Relaxed structures from a DFT study of acetylacetone (enol) adsorbed on α-cristobalite SiO2(101) with 4.9 F per nm²

They can include metastable forms and reference structures, such as a clean host or a free molecule. Learned potentials proposed many of the starting structures, and made any amorphous part.

A slab (C5F8H16O58Si32), relaxed in r2SCAN+rVV10 with the first 40 atoms held:
119
Lattice="12.8567 0 0 -2.0524 12.6918 0 0 0 29" pbc="T T F"
H 7.08 2.814 5
H 3.353 5.987 5
H -0.375 9.16 5
H 8.755 12.333 5
H 1.73 0.184 5.474
H 10.859 3.357 5.474
H 7.132 6.53 5.474
H 3.405 9.703 5.474
O 5.86 1.102 6.332
O 2.133 4.275 6.332
O 11.262 7.448 6.332
O 7.535 10.621 6.332
Si 6.589 2.542 6.355
Si 2.862 5.715 6.355
Si -0.866 8.888 6.355
Si 8.264 12.061 6.355
Si 2.254 0.294 6.843
O 9.267 0.518 6.773
Si 11.383 3.467 6.843
O 5.539 3.691 6.773
Si 7.656 6.64 6.843
O 1.812 6.864 6.773
Si 3.929 9.813 6.843
O 10.941 10.037 6.773
O 0 2.816 6.898
O 9.129 5.989 6.898
O 5.402 9.162 6.898
O 1.675 12.335 6.898
Si 5.232 0.017 7.345
O 2.383 1.84 7.29
Si 1.505 3.19 7.345
O 11.512 5.013 7.29
Si 10.634 6.363 7.345
O 7.785 8.186 7.29
Si 6.907 9.536 7.345
O 4.058 11.358 7.29
O 7.806 2.577 7.414
O 4.078 5.75 7.414
O 0.351 8.923 7.414
O 9.48 12.096 7.414
Si 9.104 1.718 7.844
Si 5.376 4.892 7.843
Si 1.65 8.064 7.845
Si 10.779 11.237 7.846
O 10.407 2.674 7.867
O 6.681 5.845 7.866
O 2.953 9.021 7.864
O -0.775 12.193 7.866
O 5.253 0.644 8.836
O 1.532 3.816 8.834
O 10.667 6.989 8.835
O 6.944 10.17 8.832
O 8.902 1.121 9.329
O 5.167 4.299 9.326
O 1.457 7.463 9.327
O 10.583 10.64 9.332
Si 4.696 0.361 10.325
O 0.256 2.091 10.322
Si 0.993 3.53 10.328
O 9.405 5.256 10.323
Si 10.128 6.7 10.327
O 5.674 8.408 10.272
Si 6.388 9.858 10.313
O 1.902 11.617 10.311
O -0.066 4.672 10.749
O 9.07 7.844 10.747
O 5.327 10.996 10.741
Si 9.515 1.254 10.819
O 3.651 1.507 10.758
O 7.275 3.777 10.84
Si 5.796 4.424 10.81
Si 2.073 7.615 10.816
Si -1.668 10.783 10.825
O 10.988 0.601 10.88
O 3.547 6.965 10.879
O -0.2 10.12 10.904
O 2.212 9.171 11.22
Si 12.495 0.979 11.308
O 9.656 2.803 11.259
Si 8.771 4.144 11.297
O 5.934 5.971 11.257
Si 5.058 7.318 11.29
Si 1.313 10.497 11.307
O -1.524 12.334 11.251
O 5.921 0.378 11.379
O 2.214 3.579 11.377
O 11.342 6.745 11.387
O 7.595 9.899 11.384
O 8.532 0.462 11.819
Si 3.508 2.731 11.813
O 4.857 3.602 11.817
Si -0.212 5.89 11.799
O 1.089 6.826 11.812
Si 8.903 9.058 11.798
O 10.199 10.008 11.831
Si 5.171 12.218 11.784
F 5.145 7.943 12.732
F 12.515 1.546 12.775
F 8.766 4.711 12.766
F 1.367 11.063 12.774
F 3.297 2.131 13.247
F -0.419 5.323 13.245
F 8.697 8.482 13.242
F 4.966 11.643 13.232
O 3.382 5.325 13.77
H 2.646 6.654 13.799
O 2.513 7.616 14.133
H 6.023 4.5 14.413
C 4.177 5.493 14.732
H 4.704 3.43 14.886
H 3.73 9.827 14.982
C 5.153 4.405 15.07
C 3.382 7.751 15.111
C 4.202 6.709 15.473
C 3.41 9.098 15.731
H 2.404 9.384 16.045
H 5.502 4.477 16.098
H 4.906 6.838 16.281
H 4.088 9.135 16.58

A slab (C5F8H16O58Si32), relaxed in r2SCAN+rVV10 with the first 40 atoms held:
119
Lattice="12.8567 0 0 -2.0524 12.6918 0 0 0 29" pbc="T T F"
H 7.08 2.814 5
H 3.353 5.987 5
H -0.375 9.16 5
H 8.755 12.333 5
H 1.73 0.184 5.474
H 10.859 3.357 5.474
H 7.132 6.53 5.474
H 3.405 9.703 5.474
O 5.86 1.102 6.332
O 2.133 4.275 6.332
O 11.262 7.448 6.332
O 7.535 10.621 6.332
Si 6.589 2.542 6.355
Si 2.862 5.715 6.355
Si -0.866 8.888 6.355
Si 8.264 12.061 6.355
Si 2.254 0.294 6.843
O 9.267 0.518 6.773
Si 11.383 3.467 6.843
O 5.539 3.691 6.773
Si 7.656 6.64 6.843
O 1.812 6.864 6.773
Si 3.929 9.813 6.843
O 10.941 10.037 6.773
O 0 2.816 6.898
O 9.129 5.989 6.898
O 5.402 9.162 6.898
O 1.675 12.335 6.898
Si 5.232 0.017 7.345
O 2.383 1.84 7.29
Si 1.505 3.19 7.345
O 11.512 5.013 7.29
Si 10.634 6.363 7.345
O 7.785 8.186 7.29
Si 6.907 9.536 7.345
O 4.058 11.358 7.29
O 7.806 2.577 7.414
O 4.078 5.75 7.414
O 0.351 8.923 7.414
O 9.48 12.096 7.414
Si 9.105 1.718 7.845
Si 5.377 4.891 7.846
Si 1.649 8.065 7.844
Si 10.777 11.238 7.843
O 10.408 2.674 7.865
O 6.68 5.847 7.866
O 2.953 9.019 7.866
O -0.773 12.191 7.866
O 5.266 0.643 8.835
O 1.541 3.821 8.833
O 10.654 6.991 8.836
O 6.934 10.163 8.834
O 8.909 1.117 9.326
O 5.181 4.294 9.332
O 1.448 7.468 9.329
O 10.569 10.646 9.327
Si 4.729 0.353 10.328
O 0.278 2.059 10.28
Si 0.988 3.509 10.316
O 9.363 5.265 10.309
Si 10.1 6.704 10.325
O 5.663 8.433 10.322
Si 6.398 9.874 10.328
O 1.955 11.599 10.322
O 3.67 1.494 10.75
O -0.074 4.646 10.745
Si 9.528 1.265 10.814
Si 5.789 4.435 10.824
Si 2.062 7.599 10.819
O 9.052 7.844 10.764
O -0.177 10.124 10.836
Si -1.657 10.767 10.81
O 5.337 11.013 10.752
O 11.003 0.616 10.871
O 7.258 3.773 10.901
O 3.536 6.947 10.877
O 9.668 2.821 11.222
Si 12.511 0.968 11.293
Si 8.77 4.147 11.306
O 5.932 5.986 11.252
Si 5.042 7.323 11.307
O 2.202 9.146 11.261
Si 1.319 10.488 11.296
O -1.521 12.313 11.263
O 5.943 0.398 11.386
O 2.198 3.554 11.383
O 11.327 6.722 11.377
O 7.62 9.923 11.375
O 8.548 0.475 11.811
Si 3.505 2.71 11.799
O 4.803 3.657 11.831
Si -0.229 5.87 11.786
O 1.081 6.804 11.819
Si 8.913 9.073 11.814
O 10.264 9.94 11.815
Si 5.193 12.233 11.8
F 12.586 1.591 12.737
F 8.823 4.716 12.772
F 5.061 7.891 12.773
F 1.311 11.056 12.765
F 3.297 2.136 13.243
F -0.436 5.299 13.234
F 4.984 11.669 13.246
F 8.7 8.483 13.251
O 8.797 11.712 13.749
H 10.089 0.333 13.797
O 9.929 1.285 14.151
H -1.433 10.895 14.379
C 9.576 11.874 14.726
H 10.123 9.818 14.88
C 10.78 1.415 15.145
H 11.088 3.5 15.079
C 10.566 10.797 15.052
C 11.618 0.382 15.494
C 10.767 2.744 15.8
H 9.749 3.001 16.099
H 10.933 10.876 16.074
H 12.307 0.506 16.315
H 11.425 2.772 16.665

A slab (C5F8H16O58Si32), relaxed in r2SCAN+rVV10 with the first 40 atoms held:
119
Lattice="12.8567 0 0 -2.0524 12.6918 0 0 0 29" pbc="T T F"
H 7.08 2.814 5
H 3.353 5.987 5
H -0.375 9.16 5
H 8.755 12.333 5
H 1.73 0.184 5.474
H 10.859 3.357 5.474
H 7.132 6.53 5.474
H 3.405 9.703 5.474
O 5.86 1.102 6.332
O 2.133 4.275 6.332
O 11.262 7.448 6.332
O 7.535 10.621 6.332
Si 6.589 2.542 6.355
Si 2.862 5.715 6.355
Si -0.866 8.888 6.355
Si 8.264 12.061 6.355
Si 2.254 0.294 6.843
O 9.267 0.518 6.773
Si 11.383 3.467 6.843
O 5.539 3.691 6.773
Si 7.656 6.64 6.843
O 1.812 6.864 6.773
Si 3.929 9.813 6.843
O 10.941 10.037 6.773
O 0 2.816 6.898
O 9.129 5.989 6.898
O 5.402 9.162 6.898
O 1.675 12.335 6.898
Si 5.232 0.017 7.345
O 2.383 1.84 7.29
Si 1.505 3.19 7.345
O 11.512 5.013 7.29
Si 10.634 6.363 7.345
O 7.785 8.186 7.29
Si 6.907 9.536 7.345
O 4.058 11.358 7.29
O 7.806 2.577 7.414
O 4.078 5.75 7.414
O 0.351 8.923 7.414
O 9.48 12.096 7.414
Si 9.104 1.718 7.845
Si 5.376 4.892 7.845
Si 1.651 8.065 7.845
Si 10.777 11.238 7.845
O 10.408 2.673 7.867
O 6.68 5.846 7.866
O 2.953 9.021 7.864
O -0.774 12.191 7.866
O 5.27 0.65 8.832
O 1.527 3.816 8.836
O 10.658 6.989 8.835
O 6.945 10.167 8.833
O 8.902 1.12 9.329
O 5.172 4.297 9.329
O 1.462 7.466 9.328
O 10.564 10.648 9.329
Si 4.71 0.341 10.313
O 0.245 2.08 10.305
Si 0.975 3.523 10.324
O 9.377 5.261 10.316
Si 10.119 6.697 10.328
O 5.678 8.421 10.297
Si 6.399 9.866 10.32
O 1.933 11.59 10.27
O 3.658 1.485 10.743
O 5.339 11.006 10.744
Si 9.51 1.261 10.821
Si 5.786 4.431 10.819
O -0.084 4.656 10.759
Si 2.073 7.605 10.821
O 9.069 7.845 10.757
O -0.196 10.134 10.848
Si -1.668 10.784 10.815
O 10.981 0.601 10.89
O 7.257 3.77 10.877
O 3.553 6.967 10.887
O 2.194 9.159 11.245
Si 12.491 0.976 11.303
O 9.652 2.811 11.251
Si 8.762 4.149 11.304
O 5.935 5.978 11.258
Si 5.061 7.327 11.307
Si 1.308 10.496 11.279
O -1.526 12.333 11.254
O 5.919 0.371 11.384
O 2.196 3.551 11.379
O 11.337 6.734 11.379
O 7.608 9.91 11.387
O 8.527 0.476 11.827
Si 3.5 2.703 11.791
O 4.806 3.641 11.823
Si -0.222 5.885 11.806
O 1.109 6.778 11.801
Si 8.915 9.063 11.804
O 10.209 10.012 11.83
Si 5.175 12.221 11.793
F 1.355 11.134 12.719
F 12.526 1.552 12.768
F 8.786 4.719 12.77
F 5.135 7.922 12.762
F 3.295 2.127 13.235
F 4.973 11.642 13.238
F -0.425 5.314 13.25
F 8.706 8.504 13.254
H 1.334 8.019 13.799
O -0.054 8.625 13.754
O 2.298 7.964 14.148
H -1.101 11.19 14.393
C 0.025 9.428 14.72
H 10.78 9.774 14.795
C -1.153 10.301 15.03
C 2.341 8.837 15.132
H 4.387 9.342 15.054
C 1.224 9.561 15.478
C 3.666 8.969 15.785
H 4.019 7.989 16.108
H -1.155 10.636 16.067
H 1.278 10.272 16.289
H 3.628 9.648 16.633

A slab (C5F8H16O58Si32), relaxed in r2SCAN+rVV10 with the first 40 atoms held:
119
Lattice="12.8567 0 0 -2.0524 12.6918 0 0 0 29" pbc="T T F"
H 7.08 2.814 5
H 3.353 5.987 5
H -0.375 9.16 5
H 8.755 12.333 5
H 1.73 0.184 5.474
H 10.859 3.357 5.474
H 7.132 6.53 5.474
H 3.405 9.703 5.474
O 5.86 1.102 6.332
O 2.133 4.275 6.332
O 11.262 7.448 6.332
O 7.535 10.621 6.332
Si 6.589 2.542 6.355
Si 2.862 5.715 6.355
Si -0.866 8.888 6.355
Si 8.264 12.061 6.355
Si 2.254 0.294 6.843
O 9.267 0.518 6.773
Si 11.383 3.467 6.843
O 5.539 3.691 6.773
Si 7.656 6.64 6.843
O 1.812 6.864 6.773
Si 3.929 9.813 6.843
O 10.941 10.037 6.773
O 0 2.816 6.898
O 9.129 5.989 6.898
O 5.402 9.162 6.898
O 1.675 12.335 6.898
Si 5.232 0.017 7.345
O 2.383 1.84 7.29
Si 1.505 3.19 7.345
O 11.512 5.013 7.29
Si 10.634 6.363 7.345
O 7.785 8.186 7.29
Si 6.907 9.536 7.345
O 4.058 11.358 7.29
O 7.806 2.577 7.414
O 4.078 5.75 7.414
O 0.351 8.923 7.414
O 9.48 12.096 7.414
Si 9.105 1.718 7.845
Si 5.375 4.892 7.845
Si 1.649 8.064 7.845
Si 10.778 11.238 7.845
O 10.408 2.675 7.865
O 6.68 5.846 7.866
O 2.953 9.019 7.866
O -0.774 12.192 7.866
O 5.257 0.644 8.835
O 1.543 3.821 8.833
O 10.67 6.995 8.833
O 6.929 10.163 8.836
O 8.917 1.117 9.327
O 5.162 4.302 9.329
O 1.447 7.467 9.33
O 10.575 10.643 9.33
Si 4.718 0.351 10.327
O 0.276 2.076 10.297
Si 0.997 3.521 10.32
O 9.388 5.246 10.278
Si 10.113 6.688 10.315
O 5.651 8.425 10.305
Si 6.378 9.87 10.324
O 1.924 11.606 10.315
O -0.063 4.661 10.745
O 9.061 7.833 10.745
Si 9.529 1.256 10.819
O 3.667 1.498 10.758
O 7.259 3.788 10.846
Si 5.787 4.437 10.815
Si 2.057 7.607 10.82
Si -1.668 10.778 10.819
O 5.318 11.001 10.761
O 11.009 0.62 10.886
O 3.528 6.948 10.887
O -0.196 10.117 10.877
O 9.649 2.811 11.24
Si 12.516 0.981 11.307
Si 8.762 4.147 11.282
O 5.929 5.986 11.255
Si 5.038 7.322 11.303
O 2.198 9.156 11.252
Si 1.309 10.495 11.304
O -1.518 12.325 11.257
O 5.936 0.387 11.378
O 2.207 3.564 11.387
O 11.324 6.72 11.383
O 7.6 9.899 11.379
O 8.565 0.431 11.801
Si 3.513 2.717 11.803
O 4.808 3.665 11.83
Si -0.225 5.877 11.793
O 1.075 6.821 11.827
Si 8.903 9.052 11.792
O 10.209 9.989 11.824
Si 5.18 12.231 11.807
F 8.805 4.772 12.726
F 12.588 1.576 12.761
F 5.072 7.898 12.767
F 1.332 11.067 12.769
F -0.429 5.298 13.239
F 8.698 8.476 13.237
F 3.303 2.158 13.254
F 4.977 11.66 13.251
H 8.767 1.704 13.79
O 7.357 2.249 13.755
O 9.735 1.685 14.134
H 6.172 4.733 14.428
C 7.403 3.039 14.735
H 5.287 3.267 14.85
H 11.763 3.151 15.048
C 9.744 2.546 15.129
C 6.184 3.845 15.068
C 8.598 3.215 15.49
C 11.066 2.73 15.777
H 11.468 1.762 16.08
H 6.183 4.18 16.104
H 8.624 3.915 16.312
H 11.001 3.392 16.637

A slab (C5F8H16O58Si32), relaxed in r2SCAN+rVV10 with the first 40 atoms held:
119
Lattice="12.8567 0 0 -2.0524 12.6918 0 0 0 29" pbc="T T F"
H 7.08 2.814 5
H 3.353 5.987 5
H -0.375 9.16 5
H 8.755 12.333 5
H 1.73 0.184 5.474
H 10.859 3.357 5.474
H 7.132 6.53 5.474
H 3.405 9.703 5.474
O 5.86 1.102 6.332
O 2.133 4.275 6.332
O 11.262 7.448 6.332
O 7.535 10.621 6.332
Si 6.589 2.542 6.355
Si 2.862 5.715 6.355
Si -0.866 8.888 6.355
Si 8.264 12.061 6.355
Si 2.254 0.294 6.843
O 9.267 0.518 6.773
Si 11.383 3.467 6.843
O 5.539 3.691 6.773
Si 7.656 6.64 6.843
O 1.812 6.864 6.773
Si 3.929 9.813 6.843
O 10.941 10.037 6.773
O 0 2.816 6.898
O 9.129 5.989 6.898
O 5.402 9.162 6.898
O 1.675 12.335 6.898
Si 5.232 0.017 7.345
O 2.383 1.84 7.29
Si 1.505 3.19 7.345
O 11.512 5.013 7.29
Si 10.634 6.363 7.345
O 7.785 8.186 7.29
Si 6.907 9.536 7.345
O 4.058 11.358 7.29
O 7.806 2.577 7.414
O 4.078 5.75 7.414
O 0.351 8.923 7.414
O 9.48 12.096 7.414
Si 9.103 1.717 7.848
Si 5.376 4.891 7.845
Si 1.649 8.066 7.843
Si 10.778 11.237 7.846
O 10.407 2.673 7.865
O 6.679 5.846 7.867
O 2.953 9.02 7.867
O -0.773 12.19 7.863
O 5.277 0.658 8.829
O 1.544 3.821 8.833
O 10.648 6.993 8.836
O 6.933 10.162 8.833
O 8.89 1.131 9.335
O 5.173 4.295 9.331
O 1.45 7.475 9.331
O 10.585 10.625 9.321
Si 4.746 0.35 10.316
O 0.272 2.056 10.27
Si 0.984 3.499 10.313
O 9.382 5.247 10.301
Si 10.105 6.694 10.328
O 5.677 8.432 10.336
Si 6.416 9.872 10.333
O 1.996 11.585 10.294
O -0.063 4.646 10.747
O 11.002 0.626 10.83
Si 9.531 1.265 10.818
O 3.67 1.47 10.751
Si 5.788 4.428 10.82
Si 2.068 7.597 10.818
O 9.04 7.809 10.792
O -0.152 10.143 10.846
Si -1.644 10.77 10.808
O 5.36 11.014 10.766
O 7.258 3.769 10.882
O 3.544 6.946 10.869
O -1.508 12.327 11.198
Si 12.503 0.961 11.294
O 9.66 2.814 11.259
Si 8.767 4.146 11.301
O 5.928 5.975 11.262
Si 5.048 7.318 11.31
O 2.218 9.143 11.271
Si 1.348 10.492 11.277
O 5.957 0.403 11.378
O 2.201 3.539 11.38
O 11.337 6.718 11.373
O 7.647 9.922 11.366
O 8.555 0.489 11.839
Si 3.505 2.696 11.787
O 4.808 3.635 11.827
Si -0.22 5.869 11.788
O 1.091 6.804 11.82
Si 8.935 9.066 11.815
O 10.302 9.895 11.789
Si 5.206 12.241 11.801
F 12.575 1.643 12.71
F 1.386 11.098 12.743
F 8.789 4.731 12.762
F 5.056 7.882 12.78
F 3.299 2.11 13.235
F -0.421 5.305 13.238
F 4.963 11.681 13.248
F 8.704 8.528 13.27
O 9.189 11.883 13.376
O -0.955 12.075 14.017
H 0.009 12.13 13.985
C 9.05 12.136 14.571
H 7.109 11.246 14.667
H 9.218 0.249 15.154
C 7.692 11.983 15.215
C -1.416 12.614 15.153
C 10.114 12.622 15.432
H 2.213 1.281 15.562
C 1.669 0.479 16.07
H 7.76 11.707 16.268
H 0.344 12.399 16.338
H 11.883 0.314 16.402
H 1.226 0.876 16.979
